Relaxed structures from a DFT study of these cases:
- tricarbonyl(trimethylenemethane)ruthenium adsorbed on a full inhibitor layer of 1,3-dimethylimidazol-2-ylidene (bound by IMe → C5H7N2* + ½ H2; 3.4 per nm²) on bare Cu(111)
- the reaction Ru(tmm)(CO)3 → Ru(tmm)(CO)2* + CO* (Ru(tmm)(CO)3 = tricarbonyl(trimethylenemethane)ruthenium) at a full inhibitor layer of 1,3-dimethylimidazol-2-ylidene (bound by IMe → C5H7N2* + ½ H2; 3.4 per nm²) on bare Cu(111)
- the reaction [C5H7N2]* + Ru(tmm)(CO)3 → [C5H7N2]Ru(tmm)(CO)2* + CO (Ru(tmm)(CO)3 = tricarbonyl(trimethylenemethane)ruthenium) at a full inhibitor layer of 1,3-dimethylimidazol-2-ylidene (bound by IMe → C5H7N2* + ½ H2; 3.4 per nm²) on bare Cu(111)
- tricarbonyl(trimethylenemethane)ruthenium adsorbed on a full inhibitor layer of 1,3-dimethylimidazol-2-ylidene (bound by IMe → C5H7N2* + ½ H2; 3.4 per nm²), less one molecule per cell, on bare Cu(111)
- the reaction Ru(tmm)(CO)3 → Ru(tmm)(CO)2* + CO* (Ru(tmm)(CO)3 = tricarbonyl(trimethylenemethane)ruthenium) at a full inhibitor layer of 1,3-dimethylimidazol-2-ylidene (bound by IMe → C5H7N2* + ½ H2; 3.4 per nm²), less one molecule per cell, on bare Cu(111)
- the reaction [C5H7N2]* + Ru(tmm)(CO)3 → [C5H7N2]Ru(tmm)(CO)2* + CO (Ru(tmm)(CO)3 = tricarbonyl(trimethylenemethane)ruthenium) at a full inhibitor layer of 1,3-dimethylimidazol-2-ylidene (bound by IMe → C5H7N2* + ½ H2; 3.4 per nm²), less one molecule per cell, on bare Cu(111)

They can include metastable forms and reference structures, such as a clean host or a free molecule. Learned potentials proposed many of the starting structures, and made any amorphous part.

A slab (C25Cu108H35N10), relaxed in r2SCAN+rVV10 with the first 54 atoms held:
178
Lattice="13.0813 0 0 -6.5407 11.3288 0 0 0 25" pbc="T T F"
Cu 2.907 0 6
Cu 7.267 0 6
Cu 11.628 0 6
Cu 0.727 1.259 6
Cu 5.087 1.259 6
Cu 9.448 1.259 6
Cu -1.454 2.518 6
Cu 2.907 2.518 6
Cu 7.267 2.518 6
Cu 0.727 3.776 6
Cu 5.087 3.776 6
Cu 9.448 3.776 6
Cu -1.454 5.035 6
Cu 2.907 5.035 6
Cu 7.267 5.035 6
Cu -3.634 6.294 6
Cu 0.727 6.294 6
Cu 5.087 6.294 6
Cu -1.454 7.553 6
Cu 2.907 7.553 6
Cu 7.267 7.553 6
Cu -3.634 8.811 6
Cu 0.727 8.811 6
Cu 5.087 8.811 6
Cu -5.814 10.07 6
Cu -1.453 10.07 6
Cu 2.907 10.07 6
Cu 1.454 0 8.056
Cu 5.814 0 8.056
Cu 10.174 0 8.056
Cu -0.727 1.259 8.056
Cu 3.634 1.259 8.056
Cu 7.994 1.259 8.056
Cu 1.454 2.518 8.056
Cu 5.814 2.518 8.056
Cu 10.174 2.518 8.056
Cu -0.727 3.776 8.056
Cu 3.634 3.776 8.056
Cu 7.994 3.776 8.056
Cu -2.907 5.035 8.056
Cu 1.454 5.035 8.056
Cu 5.814 5.035 8.056
Cu -0.727 6.294 8.056
Cu 3.634 6.294 8.056
Cu 7.994 6.294 8.056
Cu -2.907 7.553 8.056
Cu 1.454 7.553 8.056
Cu 5.814 7.553 8.056
Cu -5.087 8.811 8.056
Cu -0.727 8.811 8.056
Cu 3.634 8.811 8.056
Cu -2.907 10.07 8.056
Cu 1.454 10.07 8.056
Cu 5.814 10.07 8.056
Cu 13.071 0.006 10.095
Cu 2.136 1.235 10.092
Cu 6.551 1.243 10.078
Cu 10.882 1.24 10.085
Cu 4.366 2.52 10.104
Cu 8.718 2.485 10.101
Cu 2.147 3.762 10.106
Cu 10.887 3.754 10.072
Cu 0.001 5.003 10.087
Cu 4.366 4.992 10.127
Cu -2.204 6.27 10.092
Cu 2.172 6.277 10.064
Cu 6.538 6.274 10.08
Cu 4.353 7.525 10.079
Cu 0.009 7.566 10.098
Cu -2.184 8.793 10.081
Cu 6.528 8.789 10.051
Cu -4.361 10.038 10.073
Cu 0.018 10.06 10.136
Cu 4.319 10.053 10.093
Cu -2.18 11.309 10.061
Cu 0.011 2.496 10.159
Cu 6.519 3.785 10.151
Cu 8.691 5.065 10.17
Cu -4.326 7.539 10.155
Cu 2.155 8.83 10.198
Cu 2.181 11.315 10.224
Cu 7.243 10.017 12.032
Cu 2.89 0.003 12.055
Cu 5.056 1.212 12.063
Cu 2.85 2.469 12.06
Cu 7.264 2.537 12.079
Cu 11.606 2.513 12.087
Cu 9.43 3.79 12.075
Cu -1.455 5 12.068
Cu 2.89 5.014 12.104
Cu 0.739 6.268 12.062
Cu 5.083 6.27 12.115
Cu -1.441 7.506 12.057
Cu 2.914 7.476 12.085
Cu 7.278 7.568 12.061
Cu 5.098 8.762 12.069
Cu -1.48 10.042 12.073
Cu 5.078 11.287 12.064
Cu 7.225 0.044 12.216
Cu -3.623 8.876 12.227
Cu 0.692 1.157 12.328
Cu 9.493 1.289 12.252
Cu 4.99 3.672 12.335
Cu 0.709 3.766 12.29
Cu 7.224 5.07 12.265
Cu 0.684 8.768 12.347
Cu -3.583 6.306 12.36
Cu 2.964 9.987 12.351
C 6.749 0.255 14.138
C 6.569 5.656 14.11
C 9.957 1.371 14.195
H 5.898 6.531 14.165
C -3.166 9.174 14.159
H 7.236 9.9 14.217
H 5.78 0.726 14.328
C 0.465 1.246 14.267
H 3.37 1.698 14.262
C 0.632 3.746 14.284
C 5.115 3.662 14.288
C -3.317 6.675 14.275
H 2.86 7.551 14.308
C 0.298 9.078 14.251
C 3.286 10.195 14.276
H 10.363 4.04 14.388
H -2.17 9.581 14.36
H 10.906 1.849 14.46
H 0.924 6.433 14.503
H 7.494 0.889 14.625
H 9.163 1.975 14.643
H -0.179 4.383 14.645
H -3.868 9.864 14.634
H 1.573 4.154 14.676
H 7.464 5.957 14.656
H -0.82 6.433 14.767
N 0.19 10.302 14.841
N 9.937 0.08 14.88
N 0.428 2.443 14.911
N 5.924 4.589 14.864
N -3.249 7.899 14.872
H 8.7 4.045 14.99
H 5.672 9.931 15.028
C 6.717 10.223 15.124
C 9.721 4.365 15.212
C 0.134 6.767 15.18
H 4.387 7.508 15.201
C 3.356 7.869 15.23
N 0.298 0.328 15.274
C 3.683 1.851 15.299
N 4.629 2.946 15.35
N -3.286 5.801 15.33
N 0.159 8.205 15.294
N 3.319 9.31 15.325
H 4.143 0.928 15.662
H 2.81 2.085 15.909
H 7.165 9.728 15.988
H 10.06 3.911 16.144
H 2.84 7.438 16.089
C 5.957 4.453 16.233
H 0.286 6.331 16.167
C -3.206 7.788 16.243
C 0 10.19 16.199
C 3.48 11.288 16.249
C 0.231 2.281 16.265
C 0.148 0.948 16.495
C 5.145 3.41 16.541
C -3.234 6.464 16.537
C -0.021 8.867 16.489
C 3.438 9.965 16.532
H -0.081 11.058 16.831
H 10.099 0.822 16.888
H 0.188 3.122 16.936
H 6.544 5.107 16.855
H -3.127 8.655 16.876
H -0.016 0.389 17.4
H -0.148 8.34 17.42
H 4.887 2.963 17.486
H -3.216 5.941 17.478
H 3.464 9.435 17.469

A slab (C32Cu108H41N10O3Ru), relaxed in r2SCAN+rVV10 with the first 54 atoms held:
195
Lattice="13.0813 0 0 -6.5407 11.3288 0 0 0 30" pbc="T T F"
Cu 2.907 0 6
Cu 7.267 0 6
Cu 11.628 0 6
Cu 0.727 1.259 6
Cu 5.087 1.259 6
Cu 9.448 1.259 6
Cu -1.454 2.518 6
Cu 2.907 2.518 6
Cu 7.267 2.518 6
Cu 0.727 3.776 6
Cu 5.087 3.776 6
Cu 9.448 3.776 6
Cu -1.454 5.035 6
Cu 2.907 5.035 6
Cu 7.267 5.035 6
Cu -3.634 6.294 6
Cu 0.727 6.294 6
Cu 5.087 6.294 6
Cu -1.454 7.553 6
Cu 2.907 7.553 6
Cu 7.267 7.553 6
Cu -3.634 8.811 6
Cu 0.727 8.811 6
Cu 5.087 8.811 6
Cu -5.814 10.07 6
Cu -1.453 10.07 6
Cu 2.907 10.07 6
Cu 1.454 0 8.056
Cu 5.814 0 8.056
Cu 10.174 0 8.056
Cu -0.727 1.259 8.056
Cu 3.634 1.259 8.056
Cu 7.994 1.259 8.056
Cu 1.454 2.518 8.056
Cu 5.814 2.518 8.056
Cu 10.174 2.518 8.056
Cu -0.727 3.776 8.056
Cu 3.634 3.776 8.056
Cu 7.994 3.776 8.056
Cu -2.907 5.035 8.056
Cu 1.454 5.035 8.056
Cu 5.814 5.035 8.056
Cu -0.727 6.294 8.056
Cu 3.634 6.294 8.056
Cu 7.994 6.294 8.056
Cu -2.907 7.553 8.056
Cu 1.454 7.553 8.056
Cu 5.814 7.553 8.056
Cu -5.087 8.811 8.056
Cu -0.727 8.811 8.056
Cu 3.634 8.811 8.056
Cu -2.907 10.07 8.056
Cu 1.454 10.07 8.056
Cu 5.814 10.07 8.056
Cu -4.377 10.061 10.038
Cu 13.061 0.002 10.086
Cu 6.561 1.247 10.149
Cu 10.871 1.236 10.066
Cu 2.152 1.256 10.133
Cu -0.007 2.479 10.114
Cu 4.322 2.53 10.144
Cu 8.714 2.474 10.106
Cu 6.501 3.738 10.131
Cu -2.181 3.78 10.106
Cu 2.172 3.768 10.061
Cu -0.018 5.016 10.123
Cu 4.39 5.013 10.119
Cu 8.704 5.023 10.071
Cu -2.186 6.284 10.087
Cu 2.174 6.287 10.06
Cu 4.359 7.514 10.082
Cu -0.011 7.558 10.08
Cu 8.714 7.559 10.144
Cu -2.174 8.78 10.076
Cu 2.205 8.833 10.133
Cu 6.543 8.752 10.094
Cu 4.325 10.042 10.1
Cu 0.023 10.095 10.118
Cu -2.186 11.318 10.059
Cu 6.538 6.306 10.155
Cu 2.174 11.303 10.296
Cu 2.877 5.054 12.028
Cu 7.219 9.999 12.015
Cu 5.028 1.23 12.06
Cu 11.604 2.526 12.069
Cu 0.694 3.764 12.108
Cu 9.444 3.802 12.07
Cu 7.277 5.044 12.075
Cu -3.622 6.273 12.107
Cu 0.753 6.315 12.09
Cu 2.895 7.533 12.086
Cu 0.744 8.799 12.099
Cu 5.102 8.766 12.07
Cu -3.576 8.904 12.088
Cu -1.417 10.051 12.058
Cu -3.662 11.322 12.06
Cu 5.03 11.261 12.059
Cu 9.52 1.271 12.24
Cu 2.758 2.542 12.224
Cu 7.296 2.558 12.178
Cu -1.472 5.076 12.249
Cu 5.112 6.286 12.203
Cu -1.43 7.512 12.155
Cu 0.635 1.101 12.262
Cu 5.004 3.712 12.292
Cu 7.218 0.004 12.402
Cu 7.398 7.559 12.474
Cu 2.933 9.973 12.565
C -3.454 9.85 13.896
C 10.406 1.426 14.046
C 1.508 3.326 13.974
H 0.654 4.03 14.018
C 7.535 2.854 14.123
C -1.957 6.397 14.078
C 4.672 6.357 14.129
H -3.965 10.797 14.113
C 0.66 1.032 14.226
H 11.47 1.659 14.17
C 4.598 3.868 14.215
H 3.711 6.857 14.207
H -1.781 7.472 14.219
C 7.075 0.406 14.327
H -3.006 6.181 14.278
C 8.224 7.8 14.297
H 6.284 9.88 14.262
H -2.435 9.981 14.268
H 4.918 1.145 14.402
H 8.492 3.276 14.436
H 0.127 9.165 14.377
H 9.888 2.265 14.499
H 6.775 3.554 14.453
H 2.293 3.856 14.504
H 7.07 5.509 14.519
C 3.237 10.362 14.505
H 3.192 1.35 14.657
H 5.391 6.973 14.68
N -4.07 8.829 14.731
N 1.112 2.184 14.778
N 4.521 5.081 14.819
N 10.13 0.284 14.91
N 7.298 1.63 14.875
C -1.064 5.585 14.908
H 0.444 7.089 15.032
H 2.32 7.913 14.96
C 4.171 1.554 15.079
N 4.364 2.979 15.229
H 10.578 4.031 15.236
N 0.366 0.244 15.303
C 6.376 10.225 15.294
C 0.194 6.093 15.37
N 7.992 7.093 15.449
C -0.12 9.558 15.368
N 0.22 10.957 15.405
C -1.487 4.338 15.461
H 1.051 5.438 15.473
C 7.502 5.738 15.491
H -0.794 3.52 15.591
H -1.18 9.402 15.566
H 8.338 5.063 15.685
N 3.07 9.694 15.691
H 5.405 10.214 15.774
C 2.783 8.293 15.868
H 7.039 9.571 15.853
H 4.259 1.082 16.055
H 3.706 7.751 16.059
C -3.852 8.775 16.088
H 0.426 9.023 16.137
C 7.125 1.614 16.242
C 1.103 2.132 16.154
C 4.241 4.954 16.166
C 10.173 0.395 16.28
H 6.758 5.616 16.277
C 4.146 3.628 16.423
C 0.637 0.903 16.485
C 8.592 7.673 16.542
C 6.783 0.35 16.579
H -3.261 9.51 16.606
H 2.106 8.147 16.71
H 10.419 1.325 16.765
H 7.274 2.496 16.844
H 1.408 2.963 16.766
H 4.146 5.798 16.826
C 3.311 10.509 16.778
Ru -1.175 5.808 17.108
H 3.946 3.097 17.339
H 0.469 0.443 17.444
H 8.533 7.237 17.524
H 0.028 11.219 17.531
C -1.224 7.565 17.803
H 3.208 10.158 17.791
C -2.772 5.26 17.957
C 0.172 4.927 18.108
O -1.275 8.63 18.271
O 9.324 4.86 18.422
O 1.013 4.489 18.774

A slab (C27Cu108H34N8O3Ru), relaxed in r2SCAN+rVV10 with the first 54 atoms held:
181
Lattice="13.0813 0 0 -6.5407 11.3288 0 0 0 27.5" pbc="T T F"
Cu 2.907 0 6
Cu 7.267 0 6
Cu 11.628 0 6
Cu 0.727 1.259 6
Cu 5.087 1.259 6
Cu 9.448 1.259 6
Cu -1.454 2.518 6
Cu 2.907 2.518 6
Cu 7.267 2.518 6
Cu 0.727 3.776 6
Cu 5.087 3.776 6
Cu 9.448 3.776 6
Cu -1.454 5.035 6
Cu 2.907 5.035 6
Cu 7.267 5.035 6
Cu -3.634 6.294 6
Cu 0.727 6.294 6
Cu 5.087 6.294 6
Cu -1.454 7.553 6
Cu 2.907 7.553 6
Cu 7.267 7.553 6
Cu -3.634 8.811 6
Cu 0.727 8.811 6
Cu 5.087 8.811 6
Cu -5.814 10.07 6
Cu -1.453 10.07 6
Cu 2.907 10.07 6
Cu 1.454 0 8.055
Cu 5.814 0 8.055
Cu 10.174 0 8.055
Cu -0.727 1.259 8.055
Cu 3.634 1.259 8.055
Cu 7.994 1.259 8.055
Cu 1.454 2.518 8.055
Cu 5.814 2.518 8.055
Cu 10.174 2.518 8.055
Cu -0.727 3.776 8.055
Cu 3.634 3.776 8.055
Cu 7.994 3.776 8.055
Cu -2.907 5.035 8.055
Cu 1.454 5.035 8.055
Cu 5.814 5.035 8.055
Cu -0.727 6.294 8.055
Cu 3.634 6.294 8.055
Cu 7.994 6.294 8.055
Cu -2.907 7.553 8.055
Cu 1.454 7.553 8.055
Cu 5.814 7.553 8.055
Cu -5.087 8.811 8.055
Cu -0.727 8.811 8.055
Cu 3.634 8.811 8.055
Cu -2.907 10.07 8.055
Cu 1.454 10.07 8.055
Cu 5.814 10.07 8.055
Cu 0 0.007 10.103
Cu 2.142 1.241 10.103
Cu 6.543 1.228 10.091
Cu 10.899 1.246 10.086
Cu 4.353 2.529 10.105
Cu 8.706 2.507 10.073
Cu 2.157 3.765 10.098
Cu 6.494 3.754 10.109
Cu 10.9 3.758 10.083
Cu -0.004 4.999 10.103
Cu 8.72 5.049 10.116
Cu -2.212 6.274 10.115
Cu 2.175 6.277 10.086
Cu 6.514 6.28 10.102
Cu 4.356 7.52 10.093
Cu 0 7.567 10.111
Cu -2.187 8.799 10.085
Cu 2.155 8.796 10.123
Cu 6.531 8.783 10.07
Cu -4.355 10.033 10.094
Cu 4.346 10.056 10.074
Cu -2.186 11.309 10.066
Cu 2.162 11.32 10.1
Cu 0.011 2.505 10.17
Cu 4.37 5.02 10.159
Cu -4.336 7.54 10.162
Cu 0.027 10.054 10.165
Cu 7.25 10.009 12.049
Cu 2.899 0.001 12.073
Cu 5.069 1.221 12.057
Cu 9.458 1.262 12.107
Cu 2.875 2.487 12.073
Cu 7.259 2.521 12.08
Cu 11.591 2.497 12.137
Cu 9.441 3.738 12.1
Cu -1.487 5.003 12.103
Cu 2.871 5.029 12.101
Cu 7.231 5 12.065
Cu 0.712 6.276 12.075
Cu -1.467 7.512 12.07
Cu 2.891 7.529 12.108
Cu 7.254 7.54 12.101
Cu 5.069 8.822 12.083
Cu 2.915 10.048 12.105
Cu -1.447 10.073 12.087
Cu 5.044 11.306 12.105
Cu 7.291 0.054 12.255
Cu 0.682 1.163 12.302
Cu 5.041 3.716 12.342
Cu 0.725 3.769 12.287
Cu 5.075 6.329 12.26
Cu -3.585 8.86 12.25
Cu 9.398 6.249 12.355
Cu 0.73 8.774 12.354
C 7.604 0.171 14.229
C 0.685 1.257 14.242
C 5.016 6.436 14.248
C -3.075 8.949 14.197
C 0.955 3.744 14.273
C 4.717 3.943 14.259
C 9.142 6.604 14.259
C 0.584 9.053 14.282
H -5.61 9.791 14.307
H 5.018 1.254 14.362
H 7.289 4.506 14.429
H -2.001 9.008 14.401
H 8.669 0.31 14.453
H 0.862 6.392 14.465
H 1.864 4.24 14.632
H 5.99 6.768 14.632
H 4.272 7.159 14.598
H 7.071 1.006 14.691
H 8.885 3.796 14.686
H 0.098 4.3 14.66
H -3.523 9.825 14.675
H 5.786 10.142 14.713
H 3.312 1.342 14.813
H -0.884 6.51 14.76
N 0.899 2.426 14.901
N 4.707 5.154 14.884
N -3.592 7.765 14.882
N 0.631 10.272 14.89
C 4.323 1.615 15.125
C 8.144 4.479 15.111
C 6.817 10.249 15.057
N 0.612 0.319 15.236
C 0.104 6.765 15.159
N 4.457 3.051 15.267
N 8.698 5.804 15.275
N 0.266 8.194 15.297
H 6.947 9.73 16.007
H 4.558 1.143 16.08
O -1.934 3.697 16.092
H 7.808 4.122 16.083
H 0.241 6.297 16.133
C 4.437 5.02 16.227
C -3.804 7.685 16.24
C 0.313 10.174 16.225
C 0.975 2.223 16.261
O 3.759 10.397 16.344
C 0.793 0.896 16.474
C 4.274 3.696 16.469
C 8.772 6.45 16.489
C 0.078 8.864 16.483
C 10.677 2.892 16.75
C 10.148 0.046 16.914
H 1.147 3.038 16.943
H 4.393 5.874 16.882
H -3.576 8.506 16.897
H 0.29 11.032 16.871
H 0.77 0.317 17.381
H 4.061 3.158 17.377
H 8.451 5.981 17.404
H -0.204 8.354 17.389
O 6.958 2.103 17.492
C 8.086 1.927 17.611
Ru 9.924 1.626 17.986
H -0.595 2.158 19.12
C 11.758 1.367 19.248
H 12.145 0.355 19.254
H 10.712 3.787 19.677
C 10.024 2.957 19.783
C 9.584 0.588 19.94
C 10.553 1.641 19.966
H 3.39 10.891 19.956
H 9.057 3.193 20.21
H 8.607 0.767 20.372

A slab (C27Cu108H34N8O3Ru), relaxed in r2SCAN+rVV10 with the first 54 atoms held:
181
Lattice="13.0813 0 0 -6.5407 11.3288 0 0 0 27.5" pbc="T T F"
Cu 2.907 0 6
Cu 7.267 0 6
Cu 11.628 0 6
Cu 0.727 1.259 6
Cu 5.087 1.259 6
Cu 9.448 1.259 6
Cu -1.454 2.518 6
Cu 2.907 2.518 6
Cu 7.267 2.518 6
Cu 0.727 3.776 6
Cu 5.087 3.776 6
Cu 9.448 3.776 6
Cu -1.454 5.035 6
Cu 2.907 5.035 6
Cu 7.267 5.035 6
Cu -3.634 6.294 6
Cu 0.727 6.294 6
Cu 5.087 6.294 6
Cu -1.454 7.553 6
Cu 2.907 7.553 6
Cu 7.267 7.553 6
Cu -3.634 8.811 6
Cu 0.727 8.811 6
Cu 5.087 8.811 6
Cu -5.814 10.07 6
Cu -1.453 10.07 6
Cu 2.907 10.07 6
Cu 1.454 0 8.055
Cu 5.814 0 8.055
Cu 10.174 0 8.055
Cu -0.727 1.259 8.055
Cu 3.634 1.259 8.055
Cu 7.994 1.259 8.055
Cu 1.454 2.518 8.055
Cu 5.814 2.518 8.055
Cu 10.174 2.518 8.055
Cu -0.727 3.776 8.055
Cu 3.634 3.776 8.055
Cu 7.994 3.776 8.055
Cu -2.907 5.035 8.055
Cu 1.454 5.035 8.055
Cu 5.814 5.035 8.055
Cu -0.727 6.294 8.055
Cu 3.634 6.294 8.055
Cu 7.994 6.294 8.055
Cu -2.907 7.553 8.055
Cu 1.454 7.553 8.055
Cu 5.814 7.553 8.055
Cu -5.087 8.811 8.055
Cu -0.727 8.811 8.055
Cu 3.634 8.811 8.055
Cu -2.907 10.07 8.055
Cu 1.454 10.07 8.055
Cu 5.814 10.07 8.055
Cu -0.001 0.005 10.103
Cu 2.141 1.24 10.102
Cu 6.542 1.227 10.09
Cu 10.899 1.245 10.086
Cu 4.352 2.528 10.105
Cu 8.706 2.506 10.073
Cu 2.156 3.764 10.099
Cu 6.494 3.753 10.108
Cu 10.899 3.757 10.083
Cu -0.004 4.998 10.105
Cu 8.72 5.048 10.116
Cu -2.212 6.272 10.115
Cu 2.174 6.276 10.086
Cu 6.514 6.279 10.101
Cu 4.356 7.518 10.095
Cu 0 7.566 10.111
Cu -2.188 8.797 10.086
Cu 2.154 8.795 10.123
Cu 6.53 8.782 10.07
Cu -4.356 10.031 10.094
Cu 4.346 10.054 10.074
Cu -2.188 11.308 10.066
Cu 2.161 11.318 10.1
Cu 0.011 2.505 10.17
Cu 4.37 5.019 10.16
Cu -4.336 7.539 10.161
Cu 0.026 10.053 10.163
Cu 7.249 10.007 12.049
Cu 5.066 1.219 12.057
Cu 9.457 1.26 12.108
Cu 2.872 2.486 12.072
Cu 7.257 2.52 12.078
Cu 11.59 2.496 12.137
Cu 9.441 3.736 12.099
Cu -1.487 5.001 12.103
Cu 2.871 5.029 12.103
Cu 7.231 4.998 12.064
Cu 0.712 6.275 12.077
Cu -1.467 7.51 12.07
Cu 2.889 7.528 12.109
Cu 7.254 7.538 12.099
Cu 5.067 8.82 12.084
Cu 2.914 10.046 12.105
Cu -1.448 10.073 12.087
Cu -3.643 11.328 12.072
Cu 5.043 11.304 12.105
Cu 7.289 0.054 12.251
Cu 0.681 1.161 12.3
Cu 5.039 3.714 12.339
Cu 0.723 3.768 12.292
Cu 5.076 6.327 12.265
Cu -3.585 8.858 12.253
Cu 9.4 6.247 12.353
Cu 0.727 8.776 12.353
C 7.61 0.181 14.223
C 0.677 1.255 14.24
C -3.075 8.941 14.2
C 0.945 3.742 14.278
C 4.732 3.935 14.259
C 5.057 6.424 14.255
C 9.148 6.595 14.258
C 0.587 9.062 14.28
H -5.588 9.789 14.302
H 8.674 0.328 14.442
H 5.019 1.235 14.367
H 7.323 4.471 14.416
H -2 8.992 14.401
H 0.88 6.389 14.494
H 1.857 4.233 14.637
H 6.04 6.745 14.627
H 4.324 7.153 14.616
H 7.073 1.013 14.686
H 8.927 3.786 14.69
H 0.091 4.3 14.668
H -0.872 6.534 14.724
H -3.516 9.819 14.684
H 5.801 10.128 14.687
H 3.307 1.354 14.784
N 0.887 2.422 14.903
N 4.743 5.142 14.889
N -3.597 7.758 14.883
N 0.648 10.28 14.888
C 6.826 10.241 15.044
C 4.316 1.608 15.116
C 8.171 4.459 15.106
N 0.61 0.312 15.231
C 0.103 6.776 15.158
N 4.471 3.041 15.265
N 8.705 5.792 15.272
N 0.279 8.203 15.298
H 6.947 9.72 15.995
H 4.523 1.129 16.074
H 7.832 4.1 16.076
H 0.196 6.31 16.139
O -1.918 3.802 16.225
C 4.485 5.005 16.235
C -3.817 7.677 16.239
C 0.352 10.182 16.229
C 0.964 2.215 16.262
O 3.811 10.498 16.281
C 0.788 0.886 16.471
C 4.308 3.683 16.472
C 8.766 6.438 16.486
C 0.115 8.872 16.488
C 10.188 0.123 16.888
H 1.132 3.027 16.948
C 10.695 2.97 16.852
H 4.46 5.856 16.894
H -3.597 8.499 16.898
H 0.344 11.039 16.876
H 0.769 0.303 17.375
H 4.098 3.142 17.379
H 8.443 5.968 17.4
H -0.152 8.363 17.399
O 6.981 2.11 17.522
C 8.11 1.945 17.648
Ru 9.947 1.649 18.029
H -0.585 2.147 19.209
H 12.169 0.337 19.25
C 11.774 1.345 19.292
H 10.706 3.733 19.831
C 9.602 0.517 19.929
C 10.023 2.894 19.889
H 3.415 10.823 19.897
C 10.562 1.574 20.013
H 9.051 3.1 20.321
H 8.621 0.668 20.363
